Relaxed structures: F-43m CdSe(110) on Pnma GdAlO3(100)

3 cells of CdSe(110) on 2 of GdAlO3(100), with [1-1-2] along [010]; the film is strained by −1.1% and −1.5% in the plane and +1.4% along its normal. The learned potential PET-MAD placed the film on the substrate, for up to three pairs of terminations. DFT then relaxed up to 6 Å on each side of the interface, with the rest of the substrate held and the rest of the film rigid, and the same atoms of each slab alone.

The interface (28 Al, 33 Cd, 28 Gd, 84 O and 33 Se atoms), relaxed in r2SCAN+rVV10:
206
Lattice="0 7.4027 0 -10.4287 0 0 0 0 56" pbc="T T F"
O -6.869 0.119 7.092
O -1.654 0.119 7.092
O -6.869 3.584 7.089
O -1.655 3.584 7.089
O -9.993 1.851 7.823
O -4.779 1.851 7.823
Gd -7.657 5.554 7.772
Gd -2.443 5.554 7.772
O -5.447 5.552 8.046
O -0.232 5.552 8.046
Al -5.338 0.094 8.09
Al -0.124 0.094 8.09
Gd -7.784 1.854 8.149
Gd -2.57 1.854 8.149
Al -5.339 3.608 8.088
Al -0.125 3.608 8.088
O -8.92 3.995 9.033
O -3.705 3.995 9.033
O -8.919 7.107 9.034
O -3.705 7.107 9.034
O -6.265 0.312 9.636
O -1.051 0.312 9.636
O -6.267 3.387 9.633
O -1.053 3.387 9.633
Gd -10.316 5.552 10.37
Gd -5.101 5.552 10.37
O -8.257 1.851 10.53
O -3.042 1.851 10.53
Al -7.825 0.015 10.625
Al -2.61 0.015 10.625
Al -7.824 3.687 10.626
Al -2.61 3.687 10.626
O -7.402 5.552 10.707
O -2.187 5.552 10.707
Gd -5.258 1.851 10.931
Gd -0.043 1.851 10.931
O -9.33 4.015 11.743
O -4.116 4.015 11.743
O -9.33 7.088 11.744
O -4.116 7.088 11.744
O -6.751 0.315 12.196
O -1.537 0.315 12.196
O -6.75 3.385 12.195
O -1.536 3.385 12.195
Gd -7.871 5.552 13.061
Gd -2.657 5.552 13.061
O -10.032 1.851 13.195
O -4.817 1.851 13.195
Al -5.214 0 13.276
Al 0 0 13.276
Al -5.214 3.701 13.276
Al 0 3.701 13.276
O -5.611 5.552 13.358
O -0.397 5.552 13.358
Gd -7.772 1.851 13.492
Gd -2.558 1.851 13.492
O -8.94 4.001 14.406
O -3.725 4.001 14.406
O -8.94 7.103 14.406
O -3.725 7.103 14.406
O -6.332 0.3 14.786
O -1.118 0.3 14.786
O -6.332 3.401 14.786
O -1.118 3.401 14.786
Gd -10.379 5.552 15.7
Gd -5.165 5.552 15.7
O -8.218 1.851 15.834
O -3.004 1.851 15.834
Al -7.822 0 15.916
Al -2.607 0 15.916
Al -7.822 3.701 15.916
Al -2.607 3.701 15.916
O -7.425 5.552 15.997
O -2.21 5.552 15.997
Gd -5.264 1.851 16.131
Gd -0.05 1.851 16.131
O -9.311 4.001 17.046
O -4.096 4.001 17.046
O -9.311 7.103 17.046
O -4.096 7.103 17.046
O -6.704 0.3 17.425
O -1.489 0.3 17.425
O -6.704 3.401 17.425
O -1.489 3.401 17.425
Gd -7.871 5.552 18.339
Gd -2.657 5.552 18.339
O -10.032 1.851 18.473
O -4.817 1.851 18.473
Al -5.214 0 18.555
Al 0 0 18.555
Al -5.214 3.701 18.555
Al 0 3.701 18.555
O -5.611 5.552 18.637
O -0.397 5.552 18.637
Gd -7.772 1.851 18.77
Gd -2.558 1.851 18.77
O -8.919 7.104 19.65
O -8.926 4.001 19.664
O -3.699 4.001 19.658
O -3.71 7.101 19.677
O -6.319 0.296 20.1
O -1.108 0.291 20.118
O -6.317 3.406 20.097
O -1.109 3.414 20.114
Gd -10.401 5.547 20.938
Gd -5.16 5.558 20.918
O -2.999 1.849 21.125
O -8.213 1.852 21.093
Al -7.836 0.021 21.185
Al -2.615 0.013 21.243
Al -7.821 3.68 21.2
Al -2.618 3.691 21.223
O -7.426 5.556 21.266
O -2.225 5.553 21.329
Gd -5.305 1.849 21.487
Gd -0.091 1.862 21.497
O -9.33 3.973 22.244
O -4.166 3.964 22.211
O -9.363 7.152 22.205
O -4.147 7.128 22.277
O -6.767 0.302 22.849
O -6.745 3.385 22.838
O -1.525 0.333 22.891
O -1.515 3.378 22.884
Gd -7.868 5.56 23.544
Al -5.125 3.805 23.737
Gd -2.615 5.531 23.681
Al -10.33 7.323 23.727
Al -10.264 3.771 23.782
O -0.366 5.536 23.807
Al -5.14 7.312 23.788
O -4.991 1.841 23.864
O -10.099 1.875 23.877
O -5.673 5.55 23.929
Gd -2.788 1.922 24.342
Gd -7.867 1.786 24.364
O -3.666 3.92 24.762
O -8.914 7.171 24.805
O -8.748 3.909 24.885
O -3.665 7.185 24.875
Se -6.716 0.161 26.737
Cd -8.552 5.602 26.656
Se -0.663 5.267 26.911
Cd -4.129 7.012 27.023
Se -3.055 2.018 27.257
Cd -0.708 2.919 27.837
Se -7.061 3.912 28.692
Cd -4.449 3.513 28.887
Cd -7.453 1.328 29.005
Se -10.106 1.165 29.34
Se -3.557 5.954 29.3
Cd -0.959 6.264 29.314
Cd -7.647 4.819 31.124
Se -3.501 2.476 31.214
Se -6.952 7.396 31.233
Cd -4.353 0.011 31.339
Cd -0.875 2.474 31.341
Se -10.314 4.909 31.299
Se -10.387 1.22 33.441
Cd -7.756 1.193 33.441
Se -6.911 3.687 33.441
Cd -4.279 3.661 33.441
Cd -0.803 6.129 33.441
Se -3.434 6.155 33.441
Cd -0.803 2.427 35.631
Se -3.434 2.453 35.63
Se -10.387 4.921 35.63
Cd -7.756 4.895 35.631
Se -6.911 7.389 35.63
Cd -4.279 7.362 35.631
Se -10.387 1.22 37.82
Cd -7.756 1.193 37.821
Se -6.911 3.687 37.82
Cd -4.279 3.661 37.821
Cd -0.803 6.129 37.821
Se -3.434 6.155 37.82
Cd -0.803 2.427 40.011
Se -3.434 2.453 40.01
Se -10.387 4.921 40.01
Cd -7.756 4.895 40.011
Se -6.911 7.389 40.01
Cd -4.279 7.362 40.011
Se -10.387 1.22 42.2
Cd -7.756 1.193 42.201
Se -6.911 3.687 42.2
Cd -4.279 3.661 42.201
Cd -0.803 6.129 42.201
Se -3.434 6.155 42.2
Cd -0.837 2.463 44.332
Cd -7.79 4.93 44.332
Cd -4.314 7.398 44.332
Se -6.946 0.025 44.429
Se -3.469 2.493 44.429
Se -10.422 4.96 44.429
Se -10.4 1.228 46.507
Se -6.924 3.696 46.507
Se -3.448 6.163 46.507
Cd -7.768 1.2 46.699
Cd -4.291 3.667 46.699
Cd -0.815 6.135 46.699
Cd -4.562 0.347 48.211
Cd -1.086 2.814 48.211
Cd -8.039 5.282 48.211
Se -7.015 0.121 48.958
Se -3.539 2.588 48.958
Se -0.063 5.056 48.958

The strained slab of F-43m CdSe(110) alone (33 Cd and 33 Se atoms), relaxed in r2SCAN+rVV10:
66
Lattice="0 7.4027 0 -10.4287 0 0 0 0 35.84" pbc="T T F"
Se -7.023 0.14 6.783
Se -3.547 2.607 6.783
Se -0.07 5.075 6.783
Cd -4.57 0.366 7.528
Cd -1.094 2.834 7.529
Cd -8.046 5.301 7.529
Cd -7.777 1.212 9.045
Cd -4.301 3.68 9.045
Cd -0.825 6.147 9.045
Se -10.411 1.243 9.231
Se -6.935 3.71 9.231
Se -3.459 6.178 9.231
Se -6.952 0.043 11.314
Se -3.475 2.511 11.314
Se 0.001 4.978 11.314
Cd -4.316 0.014 11.405
Cd -0.84 2.481 11.405
Cd -7.793 4.949 11.405
Se -10.399 1.236 13.54
Cd -7.768 1.21 13.54
Se -6.923 3.704 13.54
Cd -4.292 3.678 13.54
Cd -0.816 6.145 13.54
Se -3.447 6.172 13.54
Se -6.923 0.003 15.729
Cd -0.816 2.444 15.73
Se -3.447 2.47 15.729
Se -10.399 4.938 15.729
Cd -7.768 4.912 15.73
Cd -4.292 7.379 15.73
Se -10.399 1.236 17.919
Cd -7.768 1.21 17.92
Se -6.923 3.704 17.919
Cd -4.292 3.678 17.92
Cd -0.816 6.145 17.92
Se -3.447 6.172 17.919
Se -6.923 0.003 20.11
Cd -0.816 2.444 20.11
Se -3.447 2.47 20.11
Se -10.399 4.938 20.11
Cd -7.768 4.912 20.11
Cd -4.292 7.379 20.11
Se -10.399 1.236 22.3
Cd -7.768 1.21 22.3
Se -6.923 3.704 22.3
Cd -4.292 3.678 22.3
Cd -0.816 6.145 22.3
Se -3.447 6.172 22.3
Cd -4.326 0.012 24.431
Cd -0.85 2.479 24.431
Cd -7.802 4.947 24.431
Se -6.958 0.042 24.528
Se -3.482 2.509 24.528
Se -0.005 4.977 24.528
Se -10.412 1.245 26.606
Se -6.936 3.712 26.606
Se -3.46 6.18 26.606
Cd -7.78 1.217 26.798
Cd -4.304 3.684 26.798
Cd -0.828 6.152 26.798
Cd -4.575 0.364 28.309
Cd -1.099 2.831 28.309
Cd -8.051 5.299 28.309
Se -7.028 0.138 29.057
Se -3.551 2.605 29.057
Se -0.075 5.073 29.057
